Relaxed surfaces of IrTe3 (P21/c)

Miller indices refer to the conventional cell with roughly a = 7.7 Å, b = 11.6 Å, c = 11.5 Å, beta = 119.2°. A slab's termination, or an adsorbate's site, needn't be the most stable one. Unless it was free, the lattice is the bulk crystal's, which may come from another functional.

A (100) slab (16 Ir and 48 Te atoms), relaxed in r2SCAN+rVV10:
64
Lattice="11.471 0 0 0 11.5776 0 0 0 25.4291" pbc="T T F"
Te 11.469 6.435 7.149
Te 5.733 10.931 7.149
Te 7.518 7.75 7.6
Te 3.953 7.759 7.595
Te 1.782 9.617 7.6
Te 9.688 9.608 7.595
Te 3.905 1.364 8.033
Te 7.567 1.363 8.027
Te 1.832 4.426 8.027
Te 9.64 4.424 8.033
Te 0.006 1.203 8.056
Te 5.741 4.585 8.056
Ir 0.002 8.231 8.999
Ir 5.737 9.136 8.999
Ir 2.085 0.003 9.342
Ir 9.386 -0.001 9.33
Ir 3.65 5.789 9.33
Ir 7.821 5.786 9.342
Ir 5.737 2.436 9.679
Ir 0.002 3.353 9.679
Te 5.735 6.987 10.609
Te 1.843 7.163 10.636
Te 9.638 7.164 10.641
Te 3.903 10.202 10.641
Te 7.578 10.203 10.636
Te 0 10.38 10.609
Te 1.792 1.982 11.063
Te 9.698 1.953 11.069
Te 3.963 3.836 11.069
Te 7.527 3.807 11.063
Te 5.739 0.633 11.522
Te 0.003 5.156 11.522
Te 7.715 6.421 13.907
Te 1.98 10.945 13.907
Te 3.756 7.741 14.36
Te 0.191 7.771 14.366
Te 5.927 9.596 14.366
Te 9.491 9.625 14.36
Te 7.719 1.198 14.82
Te 0.14 1.374 14.794
Te 3.816 1.376 14.788
Te 5.876 4.414 14.794
Te 9.551 4.413 14.788
Te 1.983 4.591 14.82
Ir 7.717 8.225 15.751
Ir 1.981 9.141 15.751
Ir 9.804 0.001 16.099
Ir 4.068 5.788 16.099
Ir 11.369 5.792 16.087
Ir 5.633 11.575 16.087
Ir 1.981 2.442 16.43
Ir 7.717 3.347 16.43
Te 1.977 6.992 17.373
Te 5.887 7.152 17.402
Te 9.549 7.153 17.396
Te 0.151 10.215 17.402
Te 3.814 10.213 17.396
Te 7.713 10.374 17.373
Te 5.936 1.961 17.829
Te 9.501 1.97 17.834
Te 0.201 3.828 17.829
Te 3.766 3.819 17.834
Te 1.985 0.647 18.28
Te 7.721 5.142 18.28
